Relaxed surfaces of NdBO3 (Pnma)

Miller indices refer to the conventional cell with roughly a = 5.8 Å, b = 5.1 Å, c = 8.1 Å. A slab's termination, or an adsorbate's site, needn't be the most stable one. Unless it was free, the lattice is the bulk crystal's, which may come from another functional.

A (101) slab (12 B, 12 Nd and 36 O atoms), relaxed in r2SCAN:
60
Lattice="5.0481 0 0 0 9.931 0 0 0 28.7459" pbc="T T F"
O 0.043 1.823 7.85
O 2.481 1.823 7.85
B 1.262 1.329 8.2
Nd 3.786 9.702 8.346
O 2.615 7.572 8.57
O 4.957 7.572 8.57
B 3.786 6.919 8.808
O 1.262 0.163 8.974
Nd 3.786 3.412 9.015
O 1.262 4.143 9.509
O 3.786 5.705 9.47
Nd 1.262 6.465 10.215
B 1.262 3.129 10.422
O 3.786 9.883 10.603
O 0.083 2.554 10.834
O 2.441 2.554 10.834
B 3.786 8.642 11.211
Nd 1.262 0.298 11.372
O 2.599 8.079 11.576
O 4.973 8.079 11.576
O 0.07 5.183 12.371
O 2.454 5.183 12.371
Nd 3.786 3.067 12.826
B 1.262 4.659 12.789
O 2.603 0.806 13.323
O 4.969 0.806 13.323
O 1.262 3.506 13.548
Nd 3.786 6.869 13.501
B 3.786 0.215 13.694
O 1.262 7.518 14.227
O 3.786 9.061 14.518
B 1.262 6.433 15.052
O 3.786 3.142 15.198
Nd 1.262 9.71 15.245
O 0.079 5.842 15.422
O 2.445 5.842 15.422
Nd 1.262 3.581 15.92
B 3.786 1.989 15.957
O 2.594 1.465 16.375
O 4.978 1.465 16.375
O 0.075 8.5 17.17
O 2.449 8.5 17.17
Nd 3.786 6.35 17.374
B 1.262 7.937 17.534
O 2.607 4.094 17.912
O 4.965 4.094 17.912
O 1.262 6.696 18.143
B 3.786 3.52 18.324
Nd 3.786 0.183 18.53
O 3.786 2.505 19.237
O 1.262 0.943 19.276
Nd 1.262 3.236 19.731
O 3.786 6.485 19.772
B 1.262 9.66 19.938
O 0.091 9.007 20.176
O 2.433 9.007 20.176
Nd 1.262 6.877 20.4
B 3.786 5.319 20.545
O 2.567 4.825 20.895
O 5.005 4.825 20.895

A (210) slab (20 B, 20 Nd and 60 O atoms), relaxed in r2SCAN:
100
Lattice="8.1002 0 0 0 11.6166 0 0 0 27.0505" pbc="T T F"
O 2.651 0.414 7.846
O 1.399 6.222 7.846
O 5.335 3.192 8.116
O 6.815 9 8.116
Nd 3.383 4.763 8.249
Nd 0.667 10.571 8.249
B 1.904 1.47 8.308
B 2.146 7.278 8.308
O 0.578 1.321 8.576
O 3.472 7.129 8.576
O 2.541 2.623 8.74
B 6.138 4.162 8.662
O 7.485 4.269 8.711
O 1.509 8.432 8.74
B 6.012 9.97 8.662
O 4.666 10.078 8.711
Nd 4.697 1.05 9.119
Nd 7.453 6.858 9.119
O 5.455 5.269 9.232
O 6.695 11.078 9.232
Nd 0.612 3.136 10.35
Nd 3.438 8.944 10.35
O 2.584 4.806 10.381
O 1.466 10.614 10.381
O 6.618 1.72 10.664
O 5.532 7.528 10.664
B 2.137 0.098 10.878
O 3.497 0.123 10.906
O 0.553 5.932 10.906
B 1.913 5.906 10.878
O 4.574 2.829 11.121
O 7.576 8.637 11.121
B 5.934 2.763 11.23
B 6.216 8.571 11.23
O 1.409 1.095 11.46
O 2.641 6.904 11.46
Nd 4.771 5.463 11.659
Nd 7.379 11.271 11.659
O 6.638 3.798 11.79
O 5.512 9.606 11.79
O 1.401 3.43 12.75
O 2.649 9.238 12.75
Nd 3.357 1.817 12.949
Nd 0.693 7.625 12.949
O 5.465 0.309 13.149
O 6.685 6.117 13.149
B 2.098 4.472 13.297
B 1.952 10.281 13.297
O 3.465 4.434 13.388
O 0.585 10.242 13.388
O 7.515 1.375 13.662
O 4.635 7.183 13.662
B 6.148 1.336 13.753
B 6.002 7.144 13.753
O 1.415 5.499 13.901
O 2.635 11.308 13.901
Nd 7.407 3.991 14.102
Nd 4.743 9.8 14.102
O 5.451 2.378 14.3
O 6.699 8.186 14.3
O 2.588 2.01 15.261
O 1.462 7.819 15.261
Nd 0.721 0.346 15.392
Nd 3.329 6.154 15.392
O 5.459 4.713 15.591
O 6.691 10.521 15.591
B 1.884 3.046 15.82
B 2.166 8.854 15.82
O 0.524 2.979 15.929
O 3.526 8.788 15.929
O 7.548 5.685 16.144
O 4.603 11.493 16.144
B 6.187 5.71 16.172
B 5.963 11.519 16.172
O 2.568 4.088 16.386
O 1.482 9.897 16.386
O 6.634 1.003 16.669
Nd 4.662 2.673 16.701
O 5.517 6.811 16.669
Nd 7.488 8.481 16.701
O 1.405 0.539 17.818
O 2.645 6.347 17.818
Nd 0.647 4.759 17.931
Nd 3.403 10.567 17.931
O 3.434 1.539 18.339
O 6.591 3.185 18.311
O 0.616 7.347 18.339
O 5.559 8.993 18.311
B 2.088 1.646 18.388
B 1.962 7.455 18.388
O 4.628 4.488 18.475
O 7.522 10.296 18.475
B 5.954 4.338 18.742
B 6.196 10.147 18.742
Nd 7.434 1.045 18.802
Nd 4.717 6.853 18.802
O 1.285 2.617 18.935
O 2.765 8.425 18.935
O 6.701 5.394 19.205
O 5.449 11.203 19.205

A (211) slab (20 B, 20 Nd and 60 O atoms), relaxed in r2SCAN:
100
Lattice="9.5444 0 0 4.2045 10.3165 0 0 0 27.3687" pbc="T T F"
O 4.662 5.793 7.934
O 5.919 1.305 8.018
O 8.399 1.372 8.107
B 7.131 1.771 8.406
B 4.588 7.04 8.47
O 2.481 0.209 8.731
Nd 4.882 3.736 8.725
Nd 9.258 3.624 8.834
O 3.389 7.689 8.785
O 5.688 7.794 8.862
O 10.358 5.75 9.012
O 7.998 5.663 9.119
O 7.057 2.946 9.242
B 9.149 6.388 9.194
Nd 4.336 9.841 9.245
B 2.501 1.443 9.295
Nd 9.027 10.072 9.448
O 1.358 2.156 9.552
O 9.13 7.685 9.691
O 3.687 1.967 9.777
O 11.473 9.536 10.084
O 3.309 4.779 10.394
O 5.653 4.823 10.645
Nd 11.565 7.146 10.607
Nd 6.811 7.137 10.791
B 7.263 0.308 10.915
B 4.418 5.385 10.917
O 9.337 3.706 11.131
O 6.037 0.85 11.272
O 8.408 0.945 11.282
O 5.338 9.376 11.327
O 7.723 9.452 11.366
O 4.356 6.573 11.56
B 6.499 10.009 11.661
Nd 2.193 3.143 11.754
Nd 6.962 3.142 11.756
B 9.359 4.949 11.755
O 8.165 5.506 12.103
O 10.547 5.488 12.13
O 2.255 0.833 12.419
O 4.592 2.696 12.567
O 10.106 8.433 12.743
O 12.487 8.431 12.857
B 11.278 8.948 13.235
Nd 4.696 0.36 13.312
B 4.558 3.852 13.301
O 6.705 7.354 13.35
Nd 9.462 0.322 13.376
O 3.353 4.42 13.61
O 5.725 4.502 13.593
O 8.024 2.614 13.776
O 10.396 2.697 13.759
Nd 4.287 6.794 13.993
O 11.248 10.079 14.019
B 9.191 3.265 14.068
Nd 9.053 6.757 14.057
B 6.675 8.485 14.134
O 5.466 9.002 14.512
O 7.847 9 14.625
O 9.157 4.421 14.802
O 11.494 6.284 14.949
O 3.202 1.628 15.239
O 5.584 1.61 15.266
B 4.39 2.167 15.613
Nd 2.011 3.973 15.615
Nd 6.786 3.975 15.613
B 11.455 7.424 15.708
O 9.393 0.544 15.809
O 10.231 7.981 16.003
O 12.615 8.057 16.041
O 5.341 6.172 16.087
O 7.712 6.267 16.097
O 4.412 3.411 16.238
B 9.331 1.732 16.452
B 6.486 6.809 16.454
Nd 11.142 10.296 16.577
O 8.096 2.293 16.724
Nd 6.388 10.287 16.761
O 10.439 2.338 16.974
O 6.481 7.897 17.285
O 10.062 5.15 17.592
O 8.823 9.748 17.678
O 2.847 4.961 17.816
Nd 8.926 7.361 17.921
O 6.692 4.17 18.126
B 11.248 5.674 18.074
Nd 4.073 7.592 18.124
B 4.6 0.728 18.175
O 5.751 1.453 18.25
O 3.391 1.367 18.357
Nd 4.491 3.493 18.534
O 12.265 9.639 18.507
Nd 8.866 3.38 18.643
O 11.268 6.908 18.637
O 5.02 9.745 18.583
B 9.161 0.077 18.898
B 6.617 5.346 18.962
O 5.35 5.744 19.261
O 9.087 1.324 19.435
O 7.83 5.811 19.35

A (011) slab (12 B, 12 Nd and 36 O atoms), relaxed in r2SCAN:
60
Lattice="5.7455 0 0 0 9.5444 0 0 0 26.9572" pbc="T T F"
O 5.004 0.32 7.811
O 3.614 5.092 7.811
Nd 4.271 2.672 8.044
Nd 4.347 7.445 8.044
O 0.505 3.773 8.51
O 2.368 8.545 8.51
O 2.355 1.456 8.574
O 0.518 6.229 8.574
B 2.376 0.211 9.141
B 0.497 4.983 9.141
B 5.209 0.313 9.156
B 3.409 5.085 9.156
O 5.167 1.474 9.905
O 3.363 3.898 9.86
O 3.451 6.246 9.905
O 5.256 8.67 9.86
O 2.351 0.174 10.539
O 0.521 4.946 10.539
Nd 1.456 2.574 10.622
Nd 1.416 7.346 10.622
Nd 4.241 0.09 12.05
Nd 4.377 4.862 12.05
O 3.392 2.54 12.144
O 5.226 7.312 12.144
O 0.544 1.158 12.691
O 2.329 5.931 12.691
O 0.495 3.524 12.834
O 2.378 8.296 12.834
B 0.473 2.295 13.443
B 2.4 7.067 13.443
B 3.346 2.477 13.515
B 5.273 7.25 13.515
O 3.367 1.248 14.123
O 5.251 6.02 14.123
O 3.416 3.614 14.266
O 5.202 8.386 14.266
O 0.52 2.232 14.813
O 2.353 7.004 14.813
Nd 1.368 4.682 14.907
Nd 1.504 9.455 14.907
Nd 4.329 2.198 16.335
Nd 4.289 6.97 16.335
O 5.224 4.599 16.418
O 3.394 9.371 16.418
O 0.49 0.875 17.097
O 2.294 3.298 17.052
O 2.383 5.647 17.097
O 0.578 8.07 17.052
B 2.336 4.46 17.801
B 5.249 4.562 17.817
B 0.536 9.232 17.801
B 3.37 9.334 17.817
O 3.378 0.999 18.447
O 5.227 3.316 18.383
O 5.24 5.771 18.447
O 3.391 8.088 18.383
Nd 1.398 2.1 18.913
Nd 1.475 6.872 18.913
O 2.132 4.453 19.147
O 0.741 9.225 19.147
